Relaxed surfaces of BaY2O4 (Pnma)

Miller indices refer to the conventional cell with roughly a = 10.4 Å, b = 3.5 Å, c = 12.1 Å. A slab's termination, or an adsorbate's site, needn't be the most stable one. Unless it was free, the lattice is the bulk crystal's, which may come from another functional.

A (001) slab (4 Ba, 16 O and 8 Y atoms), relaxed in r2SCAN:
28
Lattice="3.4549 0 0 0 10.4118 0 0 0 27.1244" pbc="T T F"
O 2.591 0.037 8.183
Ba 2.591 2.402 8.794
O 0.864 7.369 8.969
Y 0.864 9.602 9.196
Y 2.591 6.088 9.293
O 0.864 4.453 9.408
O 0.864 1.291 10.419
O 2.591 9.216 10.877
O 2.591 5.864 11.404
Y 0.864 4.356 11.838
Y 2.591 0.768 11.933
Ba 0.864 7.834 12.3
O 2.591 3.021 12.47
O 0.864 0.165 13.26
O 0.864 5.371 13.864
O 2.591 8.227 14.655
Ba 0.864 2.629 14.824
Y 2.591 5.974 15.191
Y 0.864 9.562 15.286
O 2.591 0.659 15.721
O 2.591 4.011 16.247
O 0.864 6.496 16.706
O 0.864 9.659 17.716
Y 2.591 0.882 17.831
Y 0.864 4.396 17.928
O 0.864 2.164 18.155
Ba 2.591 7.608 18.33
O 2.591 5.243 18.942

A (112) slab (16 Ba, 64 O and 32 Y atoms), relaxed in r2SCAN with the first 42 atoms held:
112
Lattice="10.97 0 0 2.1762 13.7862 0 0 0 27.1604" pbc="T T F"
Ba 9.828 3.934 11.546
O 3.974 4.104 11.499
Y 6.075 3.234 11.821
Y 7.206 10.143 11.846
O 7.991 1.963 11.857
Y 0.089 0.099 12.006
Y 1.134 7.022 12.006
Y 2.087 3.021 12.27
Y 3.218 9.884 12.27
O 5.155 1.157 12.419
Y 8.116 6.763 12.43
Y 9.247 13.672 12.455
Ba 5.494 12.972 12.73
O 11.348 12.802 12.777
O 1.179 4.998 12.997
Ba 10.435 10.037 13.007
O 11.086 2.072 13.083
O 3.051 7.688 13.089
O 8.115 11.834 13.103
O 5.319 10.091 13.175
O 8.089 8.745 13.492
O 6.145 6.602 13.669
O 8.915 5.255 13.986
O 6.12 3.512 14.058
O 11.184 7.658 14.072
O 3.148 13.274 14.077
Ba 3.799 5.309 14.154
O 2.086 10.348 14.164
Ba 8.74 2.374 14.43
O 2.886 2.544 14.383
O 6.903 0.403 14.741
Y 4.987 1.674 14.705
Y 6.118 8.583 14.73
Y 11.016 5.462 14.89
Y 12.147 12.325 14.89
Y 0.999 1.461 15.155
Y 2.13 8.324 15.155
Y 7.028 5.203 15.315
Y 8.159 12.112 15.34
O 6.243 13.383 15.304
Ba 4.406 11.412 15.614
O 10.26 11.242 15.661
Ba 6.131 8.128 8.146
O 8.003 9.759 8.119
O 8.24 6.599 8.404
O 3.001 2.705 8.464
Ba 10.784 5.552 8.537
O 11.109 8.065 8.484
O 2.385 10.711 8.502
O 4.433 13.516 8.634
O 5.126 5.735 8.85
O 9.022 3.549 8.998
Y 7.14 4.805 9.06
Y 1.251 1.58 9.211
Y 2.077 8.658 9.222
Y 8.184 11.561 9.159
Y 4.182 11.526 9.403
Ba 4.431 0.911 9.512
Y 3.28 4.562 9.481
Y 9.202 8.332 9.466
O 6.296 2.739 9.621
Y 8.222 1.607 9.679
O 9.297 13.422 9.835
Ba 11.635 11.773 9.905
O 10.234 0.655 9.977
O 2.259 6.53 10.02
O 4.17 9.235 10.159
O 1.145 3.652 10.261
O 6.401 11.662 10.294
O 9.207 10.408 10.609
O 7.237 8.184 10.804
O 10 6.789 11.136
O 2.064 1.055 11.218
O 7.222 5.053 11.211
Ba 4.908 6.957 11.241
O 12.276 9.243 11.195
O 3.148 11.921 11.27
O 9.994 0.505 15.943
O 11.086 3.425 15.89
Ba 9.326 8.389 15.919
O 7.012 10.294 15.949
O 1.959 6.103 15.966
O 4.234 8.557 16.024
O 6.997 7.162 16.357
O 5.027 4.938 16.552
O 7.833 3.684 16.866
O 2.119 11.694 16.9
O 10.064 6.111 17.001
O 11.975 8.816 17.141
O 1.824 0.905 17.184
O 4.938 1.924 17.326
Ba 2.6 3.573 17.256
O 7.938 12.607 17.54
Y 6.012 13.739 17.481
Ba 7.627 0.648 17.649
Y 5.033 7.014 17.695
Y 10.955 10.784 17.679
Y 10.053 3.82 17.758
Y 1.187 6.688 17.939
Y 12.983 13.766 17.949
Y 6.05 3.785 18.002
Y 7.094 10.542 18.101
O 5.213 11.798 18.163
O 9.109 9.611 18.311
O 9.801 1.83 18.526
Ba 3.45 9.794 18.624
O 0.879 4.635 18.658
O 3.126 7.281 18.677
O 11.233 12.641 18.697
O 5.994 8.747 18.756
O 6.231 5.588 19.041
Ba 8.104 7.218 19.015

A (210) slab (16 Ba, 64 O and 32 Y atoms), relaxed in r2SCAN:
112
Lattice="12.1264 0 0 0 12.4961 0 0 0 27.2111" pbc="T T F"
O 11.739 4.794 8.08
O 6.451 11.042 8.08
Ba 7.316 0.849 8.409
Ba 10.874 7.097 8.409
O 4.537 1.162 8.639
O 1.526 7.41 8.639
O 2.712 3.804 8.653
O 3.351 10.052 8.653
O 7.025 3.334 8.981
O 11.165 9.582 8.981
Y 4.752 3.326 9.112
Y 1.312 9.574 9.112
Y 10.789 3.335 9.261
Y 7.401 9.584 9.261
Y 1.377 5.295 9.376
Y 4.686 11.543 9.376
Ba 2.059 1.475 9.533
Ba 4.004 7.723 9.533
O 5.256 5.5 9.67
O 0.807 11.748 9.67
Y 7.431 5.38 9.775
Y 10.758 11.628 9.775
O 10.205 1.296 10.05
O 7.984 7.544 10.05
O 9.48 4.632 10.234
O 8.71 10.88 10.234
O 0.165 3.738 10.7
O 5.899 9.986 10.7
O 6.407 0.524 10.844
O 11.782 6.772 10.844
O 4.244 3.044 11.266
O 2.633 5.91 11.26
O 1.819 9.292 11.266
O 3.43 12.158 11.26
Ba 7.867 2.573 11.551
Ba 10.322 8.821 11.551
Y 4.702 5.209 11.89
O 6.996 5.178 11.898
O 11.193 11.426 11.898
Y 1.361 11.457 11.89
Y 10.801 5.155 12.014
Y 7.389 11.404 12.014
Y 4.756 1.098 12.333
Y 1.307 7.346 12.333
O 0.896 1.091 12.517
Y 10.802 1.145 12.467
O 5.167 7.339 12.517
Y 7.388 7.393 12.467
Ba 1.84 3.541 12.724
Ba 4.223 9.789 12.724
O 8.716 0.351 13.059
O 10.188 3.223 13.119
O 9.474 6.599 13.059
O 8.002 9.471 13.119
O 0.248 5.719 13.538
O 5.815 11.967 13.538
O 6.312 2.439 13.673
O 11.878 8.687 13.673
O 4.125 4.935 14.092
O 1.938 11.183 14.092
O 3.41 1.56 14.152
O 2.653 7.808 14.152
Ba 7.903 4.618 14.487
Ba 10.286 10.866 14.487
Y 1.325 0.766 14.744
O 11.23 0.819 14.694
Y 4.739 7.014 14.744
O 6.959 7.067 14.694
Y 7.371 0.813 14.878
Y 10.819 7.061 14.878
Y 4.738 3.003 15.197
Y 1.325 9.251 15.197
Y 10.765 2.95 15.321
O 0.933 2.981 15.313
O 5.13 9.229 15.313
Y 7.424 9.198 15.321
Ba 1.804 5.586 15.66
Ba 4.259 11.834 15.66
O 10.308 5.114 15.945
O 7.882 11.362 15.945
O 8.697 2.248 15.951
O 9.493 8.496 15.951
O 5.719 1.387 16.367
O 0.344 7.635 16.367
O 6.228 4.421 16.511
O 11.962 10.669 16.511
O 3.416 3.527 16.977
O 2.647 9.775 16.977
O 1.921 0.615 17.162
O 4.142 6.863 17.162
Y 1.368 2.778 17.436
Y 4.695 9.026 17.436
O 11.32 2.658 17.541
O 6.87 8.906 17.541
Ba 10.067 0.435 17.678
Ba 8.122 6.683 17.678
Y 7.44 2.863 17.835
Y 10.749 9.111 17.835
Y 4.726 4.823 17.95
Y 1.338 11.071 17.95
Y 10.815 4.833 18.099
Y 7.375 11.081 18.099
O 0.962 4.824 18.23
O 5.101 11.072 18.23
O 7.589 0.749 18.572
O 8.776 4.355 18.558
O 10.601 6.997 18.572
O 9.414 10.603 18.558
Ba 4.811 1.062 18.802
Ba 1.253 7.31 18.802
O 5.675 3.365 19.131
O 0.388 9.613 19.131

A (312) slab (20 Ba, 80 O and 40 Y atoms), relaxed in r2SCAN:
140
Lattice="13.9569 0 0 -5.1315 13.766 0 0 0 27.4315" pbc="T T F"
O 4.072 12.511 8.019
Ba 10.357 1.012 8.345
O 2.419 4.343 8.448
Ba 10.475 7.959 8.522
O 9.497 3.57 8.557
Y 0.561 5.35 8.782
Y 8.04 5.363 8.838
O -3.655 10.446 8.823
O 12.913 0.47 8.866
O -1.494 6.31 8.875
O 7.168 10.993 8.854
Y 2.095 12.605 8.898
Y 8.841 12.304 8.951
O 7.569 7.425 9.05
Ba 1.704 1.871 9.17
Y 5.216 11.315 9.545
O 4.328 2.189 9.602
O -0.389 3.694 9.555
Ba 2.358 8.664 9.7
O 0.03 12.515 9.672
O -3.109 13.106 9.711
Y 4.156 4.323 9.768
Y 11.392 4.399 9.794
Y -1.826 11.222 9.753
O -0.387 9.382 9.882
O 7.553 0.507 10.125
O 9.663 5.781 10.066
O 3.96 6.683 10.122
O 6.415 4.948 10.167
O 2.887 11.281 10.354
O 1.004 6.447 10.583
Y 5.983 7.305 10.708
Ba 8.411 9.569 10.702
O 5.42 13.033 10.833
Y 5.186 0.702 10.911
Ba 8.172 2.817 10.932
Y -0.996 7.493 10.906
Y 12.404 0.671 11.023
O 11.032 2.501 11.006
O 5.451 9.514 11.039
O 8.46 12.403 11.131
O 10.82 8.284 11.159
O 3.113 4.198 11.711
O -1.97 5.526 11.756
O 0.385 1.36 11.885
Ba 0.69 10.774 11.925
Y 3.412 13.1 11.931
Y -3.515 13.196 11.923
O -2.112 11.317 11.952
Ba 0.323 3.967 12.076
Y 2.814 6.37 12.117
Y 9.851 6.388 12.137
O 3.458 0.652 12.272
O 7.766 7.28 12.257
O 2.325 8.631 12.313
O 5.865 2.423 12.395
O 1.256 13.267 12.698
O 4.784 7.093 12.8
O 8.833 1.213 13.048
O -0.731 8.323 12.99
Y 4.338 9.329 13.046
Y -2.695 9.437 13.129
Ba 6.829 11.707 13.063
Y 10.669 2.622 13.247
O 9.296 4.451 13.201
Ba 6.402 4.93 13.178
O 11.883 0.624 13.314
Y 3.706 2.628 13.289
O 9.056 10.134 13.387
O 3.968 11.571 13.483
O 1.437 6.122 13.948
O 10.305 7.56 14.044
Y 6.83 1.299 14.142
O 12.609 3.304 14.118
Y -0.133 1.305 14.184
O -3.891 13.243 14.23
Y 8.1 8.256 14.303
Ba -0.998 12.764 14.253
O 1.702 2.714 14.383
Ba -1.425 5.986 14.369
Y 1.066 8.364 14.386
O 6.135 9.37 14.441
O 0.621 10.601 14.632
O 4.148 4.427 14.733
O 4.671 1.504 15.037
O 3.08 9.063 15.118
O 7.078 3.275 15.159
O -2.362 10.414 15.174
Y 2.59 11.323 15.315
Y 9.51 11.306 15.294
Ba 5.082 13.726 15.355
O 10.151 2.567 15.547
Y 8.92 4.498 15.508
Y 1.993 4.593 15.5
O 7.516 6.377 15.479
Ba 4.714 6.92 15.507
O 7.375 12.168 15.676
O 2.291 13.496 15.721
O 10.902 5.29 16.3
O 8.542 9.41 16.273
O -0.496 1.427 16.425
Y 12.089 3.256 16.408
O -0.046 8.18 16.393
Ba 2.364 1.11 16.499
Y 5.35 3.225 16.52
Y 6.401 10.2 16.525
O -0.015 4.661 16.599
Ba -3.007 8.125 16.73
Y -0.578 10.389 16.723
O 4.401 11.246 16.848
O 2.518 6.412 17.078
O 2.983 3.42 17.307
O 1.444 11.01 17.31
O -1.011 12.746 17.265
O -4.259 11.913 17.365
O 5.791 8.312 17.549
Y 7.969 13.294 17.637
O 8.514 4.588 17.72
Y 7.231 6.471 17.679
Ba 3.047 9.03 17.731
Y 1.249 13.371 17.664
O 6.208 1.738 17.829
O 5.375 5.178 17.76
O 10.925 0.233 17.876
Y 0.189 6.378 17.887
Ba 8.832 2.057 18.261
O -2.164 10.269 18.381
Y 3.309 5.088 18.533
Y 10.521 5.389 18.48
O 11.58 3.457 18.566
O -1.763 6.7 18.578
O 9.059 7.247 18.608
O 6.899 11.384 18.557
Y -2.635 12.33 18.593
Y 4.843 12.343 18.649
O 1.039 0.358 18.875
Ba 8.886 9.734 18.91
O 2.986 13.351 18.983
Ba 0.179 2.915 19.086
O 1.332 5.182 19.412

A (012) slab (16 Ba, 64 O and 32 Y atoms), relaxed in r2SCAN:
112
Lattice="10.4118 0 0 0 13.9569 0 0 0 28.6988" pbc="T T F"
O 4.305 9.091 8.219
O 4.763 6.137 8.32
Ba 2.615 7.187 8.47
O 6.357 3.09 8.647
Ba 8.191 11.603 9.005
O 8.033 0.11 9.09
Y 4.478 4.105 9.12
Y 6.101 1.054 9.288
Y 5.795 7.742 9.314
Y 4.502 10.882 9.348
O 2.324 4.784 9.519
O 0.753 1.468 9.57
O 0.117 12.197 9.716
O 5.247 12.923 9.794
O 4.005 1.961 9.853
O 9.288 9.33 10.008
Ba 2.546 13.826 10.125
O 5.988 9.83 10.377
Y 9.636 0.247 10.543
Y 0.99 3.327 10.537
Ba 7.803 3.869 10.512
O 7.383 6.656 10.512
Y 0.75 10.316 10.644
Y 9.526 7.256 10.859
O 3.008 10.735 10.861
O 4.484 7.44 11.01
O 5.136 4.415 11.188
O 1.188 8.079 11.242
O 6.433 1.432 11.436
O 10.168 5.17 11.371
O 9.654 2.178 11.8
Ba 2.587 5.909 11.934
O 8.175 12.633 11.877
Y 4.412 2.413 12.019
Y 6.004 13.221 12.126
Y 4.414 9.327 12.191
O 2.216 3.017 12.338
Y 6.014 6.197 12.306
Ba 7.802 9.895 12.252
O 0.742 13.633 12.35
O 4.02 0.253 12.731
O 0.196 10.546 12.693
O 9.211 7.595 12.972
O 5.359 11.238 13.015
Y 0.759 1.625 13.44
O 5.941 8.174 13.378
Ba 2.639 12.067 13.375
O 7.428 4.883 13.47
Y 0.823 8.539 13.562
Y 9.636 12.447 13.562
Ba 7.782 2.036 13.68
Y 9.638 5.356 13.683
O 3.007 9.028 13.87
O 4.479 5.734 13.961
O 5.068 2.694 14.166
O 1.18 6.381 14.302
O 6.386 13.699 14.397
O 10.274 3.429 14.533
O 9.685 0.389 14.738
O 8.213 11.052 14.828
Y 4.432 0.767 15.016
Ba 2.576 4.087 15.019
Y 4.43 7.633 15.137
Y 6.028 11.541 15.137
O 2.222 1.24 15.228
Y 5.965 4.498 15.259
Ba 7.845 8.013 15.324
O 0.735 11.906 15.32
O 0.153 8.842 15.683
O 4.005 12.485 15.727
O 9.226 5.871 15.968
O 5.402 9.534 16.006
O 5.948 6.447 16.349
O 7.422 3.106 16.36
Ba 2.596 10.185 16.447
Y 0.808 13.884 16.393
Y 9.62 10.753 16.507
Y 0.798 6.86 16.573
Y 9.618 3.71 16.68
Ba 7.793 0.215 16.765
O 2.969 7.447 16.822
O 4.448 3.946 16.899
O 4.962 0.953 17.328
O 1.228 4.691 17.263
O 10.342 1.708 17.511
O 6.394 12.002 17.457
O 9.69 12.641 17.689
O 8.214 9.345 17.838
Y 4.32 12.824 17.84
Y 5.956 9.764 18.055
Ba 2.598 2.255 18.187
Y 6.196 2.796 18.162
Y 4.43 5.877 18.156
O 2.177 13.424 18.187
O 0.782 10.25 18.322
Ba 7.752 6.254 18.574
O 4.082 10.751 18.69
O 9.211 4.162 18.845
O 0.041 7.157 18.905
O 5.323 7.883 18.982
O 5.959 4.655 19.129
O 7.53 1.34 19.18
Y 0.895 5.069 19.411
Y 9.707 9.198 19.351
Y 0.589 12.339 19.385
Y 9.684 2.018 19.579
O 2.827 6.013 19.609
Ba 2.985 8.477 19.693
O 1.152 3.034 20.051
Ba 7.82 12.893 20.229
O 9.969 13.943 20.379
O 9.511 10.989 20.48

A (213) slab (20 Ba, 80 O and 40 Y atoms), relaxed in r2SCAN:
140
Lattice="12.4961 0 0 5.7314 14.8872 0 0 0 27.2253" pbc="T T F"
O 6.979 12.447 8.013
Y 14.791 10.526 8.106
O 8.979 7.234 8.329
Ba 10.48 9.441 8.31
Ba 7.605 1.862 8.399
O 4.837 5.567 8.535
Y 6.795 6.398 8.545
Y 6.583 10.464 8.628
O 12.805 10.642 8.564
O 12.232 7.625 8.679
O 12.638 14.477 8.836
O 9.51 3.991 8.916
Y 10.77 5.931 8.889
O 3.423 0.039 8.978
O 12.474 4.489 9.029
Ba 14.711 6.056 9.02
O 6.11 8.339 9.049
O 15.13 12.225 9.133
O 9.962 0.852 9.235
Ba 17.485 13.76 9.161
Y 11.257 2.585 9.331
O 15.174 8.918 9.394
Y 8.669 12.976 9.443
O 4.895 2.593 9.489
Y 2.736 1.915 9.624
Y 12.889 12.66 9.832
O 0.53 1.312 9.855
O 8.24 10.586 9.874
O 5.247 10.923 10.202
Y 13.063 8.889 10.376
Y 4.912 4.479 10.507
O 7.063 5.565 10.512
O 10.656 12.536 10.609
Ba 5.499 0.503 10.749
Y 4.57 8.651 10.73
O 2.713 3.929 10.808
Ba 8.413 8.122 10.888
O 10.369 5.957 11.013
O 10.887 9.018 10.952
O 7.665 2.285 11.13
Y 8.852 4.234 11.099
O 7.3 13.284 11.104
Y 9.305 0.721 11.411
O 10.615 2.768 11.407
O 4.106 6.62 11.383
O 13.1 10.8 11.513
O 13.705 13.821 11.624
O 2.943 1.131 11.706
Ba 12.794 4.468 11.694
Ba 15.635 11.84 11.714
O 13.293 7.208 11.797
Y 0.755 0.409 11.93
Y 6.874 11.217 11.863
O 16.878 14.408 12.088
O 6.233 8.987 12.241
Y 10.932 10.919 12.173
O 15.797 9.241 12.582
Y 11.152 7.3 12.672
O 5.156 3.81 12.766
Y 3.057 2.95 12.969
Ba 6.411 6.344 13.119
Y 15.183 7.041 13.061
O 8.741 10.959 13.078
O 13.302 2.248 13.233
Ba 9.375 13.822 13.181
O 8.456 4.271 13.341
Y 6.961 2.56 13.404
O 8.977 7.354 13.402
O 5.409 11.612 13.459
O 5.719 0.614 13.59
O 8.687 1.056 13.635
O 2.232 4.945 13.767
O 11.161 9.203 13.823
Y 13.177 13.997 13.821
O 11.682 12.286 13.884
Ba 10.763 2.735 14.044
O 6.836 14.309 13.992
O 11.397 5.598 14.147
Ba 13.727 10.213 14.106
Y 4.955 9.516 14.164
Y 17.081 13.607 14.257
O 14.982 12.747 14.459
O 4.341 7.316 14.643
Y 8.986 9.257 14.553
O 13.905 7.57 14.985
O 3.26 2.149 15.137
Y 9.206 5.638 15.052
Y 1.155 1.261 15.295
Y 13.264 5.341 15.363
O 6.845 9.349 15.429
O 11.463 0.539 15.519
Ba 4.502 4.718 15.511
Ba 7.344 12.089 15.531
O 6.433 2.736 15.601
O 7.038 5.757 15.712
Y 5.102 0.949 15.814
O 16.032 9.937 15.842
O 9.523 13.789 15.818
O 12.838 3.273 16.121
Y 11.286 12.323 16.126
O 12.473 14.272 16.096
O 9.769 10.601 16.212
O 9.251 7.539 16.273
Ba 11.725 8.435 16.337
O 4.929 12.628 16.417
Ba 8.908 1.166 16.476
Y 3.072 7.906 16.496
O 9.482 4.022 16.616
O 13.075 10.992 16.714
Y 15.226 12.078 16.719
Y 7.074 7.668 16.849
O 2.394 5.634 17.023
O 1.381 0.358 17.37
Y 7.249 3.897 17.394
O 11.898 5.972 17.352
Y 17.401 14.642 17.601
O 15.243 13.964 17.736
Y 11.468 3.581 17.782
O 4.963 7.64 17.831
Y 8.881 13.972 17.894
O 4.445 0.818 17.99
Ba 2.653 2.798 18.064
O 5.008 4.332 18.092
O 10.983 1.631 18.247
O 14.028 8.218 18.176
Ba 5.427 10.501 18.205
O 7.664 12.068 18.197
Y 9.368 10.626 18.336
O 10.628 12.566 18.309
O 7.5 2.08 18.389
O 7.906 8.932 18.546
Y 13.555 6.093 18.597
O 7.333 5.915 18.661
Y 13.343 10.159 18.68
O 15.301 10.99 18.69
Ba 12.533 14.695 18.826
Ba 9.658 7.116 18.916
O 11.159 9.323 18.896
Y 5.347 6.031 19.119
O 13.159 4.11 19.212

A (101) slab (8 Ba, 32 O and 16 Y atoms), relaxed in r2SCAN with the first 29 atoms held:
56
Lattice="3.4549 0 0 0 15.9829 0 0 0 32.4225" pbc="T T F"
Y 0.864 0.524 12.249
O 0.864 8.194 12.562
Ba 2.591 12.895 12.885
O 2.591 5.103 13.314
Y 2.591 9.513 13.412
O 2.591 1.164 13.681
O 0.864 14.819 13.736
Y 0.864 6.47 14.005
O 0.864 10.879 14.103
Ba 0.864 3.088 14.532
O 2.591 7.789 14.855
Y 2.591 15.459 15.168
O 2.591 13.254 15.799
O 0.864 5.512 16.09
Y 0.864 11.857 16.182
O 2.591 2.772 16.598
O 0.864 15.936 16.623
Ba 0.864 8.338 16.886
O 2.591 10.428 16.886
Y 2.591 4.922 17.413
Y 0.864 1.86 17.903
O 0.864 12.337 18.431
Ba 2.591 14.428 18.431
O 0.864 4.01 18.719
O 2.591 6.829 18.693
Y 2.591 10.909 19.135
O 2.591 1.271 19.227
O 0.864 9.511 19.517
Y 0.864 7.306 20.149
O 2.591 6.505 8.291
Y 0.864 5.244 8.475
O 0.864 15.164 8.458
O 2.591 3.641 8.935
O 2.591 12.062 8.891
Ba 0.864 1.533 9.022
Y 2.591 14.244 9.375
Y 0.864 11.368 9.987
O 0.864 5.587 10.618
Ba 2.591 7.693 10.559
O 2.591 0.199 10.793
O 0.864 13.304 10.908
Y 2.591 4.107 11.274
O 2.591 10.364 11.251
O 0.864 2.761 11.628
O 0.864 14.954 20.363
Ba 2.591 3.668 20.845
Y 2.591 0.395 21.331
O 2.591 11.744 21.366
O 2.591 8.127 21.469
O 0.864 1.74 21.73
O 0.864 5.715 21.811
Y 0.864 13.437 21.821
Ba 0.864 9.892 22.393
O 2.591 14.465 22.595
Y 2.591 6.744 23.112
O 0.864 7.784 23.873
